Relaxed crystal structures

NaMo2O4 (C2/m), relaxed in r2SCAN:
{"group": "C2/m", "cell": {"a": 11.585, "b": 2.891, "c": 4.934, "beta": 93.15}, "sites": [["Na", "2a", 0, 0, 0], ["Mo", "4i", 0.2533, 0, 0.7069], ["O", "4i", 0.1306, 0, 0.386], ["O", "4i", 0.3423, 0, 0.0958]]}

LiMo2O4 (P-1), relaxed in r2SCAN:
{"group": "P-1", "cell": {"a": 5.749, "b": 5.705, "c": 5.67, "alpha": 106.79, "beta": 91.76, "gamma": 120.33}, "sites": [["Li", "2i", 0.5168, 0.2673, 0.5227], ["Mo", "2i", 0.2306, 0.1922, -0.0246], ["Mo", "2i", 0.7263, 0.2147, 0.0024], ["O", "2i", 0.1473, 0.0125, 0.2528], ["O", "2i", 0.6283, 1.0186, 0.2744], ["O", "2i", 0.1356, 0.4878, 0.1843], ["O", "2i", 0.614, 0.4956, 0.2114]]}

LiMo2O4 (R3m), relaxed in r2SCAN:
{"group": "R3m", "cell": {"a": 5.807, "c": 15.226}, "sites": [["Li", "3a", 0, 0, 0.383], ["Li", "3a", 0, 0, 0.6385], ["Mo", "3a", 0, 0, 0.9796], ["Mo", "9b", 0.854, 0.146, 0.1682], ["O", "3a", 0, 0, 0.2612], ["O", "3a", 0, 0, 0.7698], ["O", "9b", 0.1504, 0.8496, 0.0766], ["O", "9b", 0.8309, 0.1691, 0.9041]]}

Li4Mo3O8 (Cm), relaxed in r2SCAN:
{"group": "Cm", "cell": {"a": 9.924, "b": 5.742, "c": 6.093, "beta": 124.24}, "sites": [["Li", "2a", 0, 0, 0], ["Li", "2a", 0.4921, 0, 0.4825], ["Li", "4b", 0.244, 0.2386, 0.5154], ["Mo", "2a", 0.5223, 0, 0.0116], ["Mo", "4b", 0.2452, 0.2787, 0.0144], ["O", "2a", 0.2469, 0, 0.2268], ["O", "2a", 0.2658, 0, 0.7977], ["O", "2a", 0.7463, 0, 0.7628], ["O", "2a", 0.7677, 0, 0.3004], ["O", "4b", 0.0039, 0.2591, 0.7687], ["O", "4b", 0.4898, 0.2391, 0.2202]]}

Mg2Mo3O8 (P3m1), relaxed in r2SCAN:
{"group": "P3m1", "cell": {"a": 5.73, "c": 5.071}, "sites": [["Mg", "1b", "1/3", "2/3", 0.01], ["Mg", "1c", "2/3", "1/3", 0.9843], ["Mo", "3d", 0.8557, 0.1443, 0.5343], ["O", "1a", 0, 0, 0.8128], ["O", "1c", "2/3", "1/3", 0.3481], ["O", "3d", 0.5064, 0.4936, 0.765], ["O", "3d", 0.1669, 0.8331, 0.299]]}
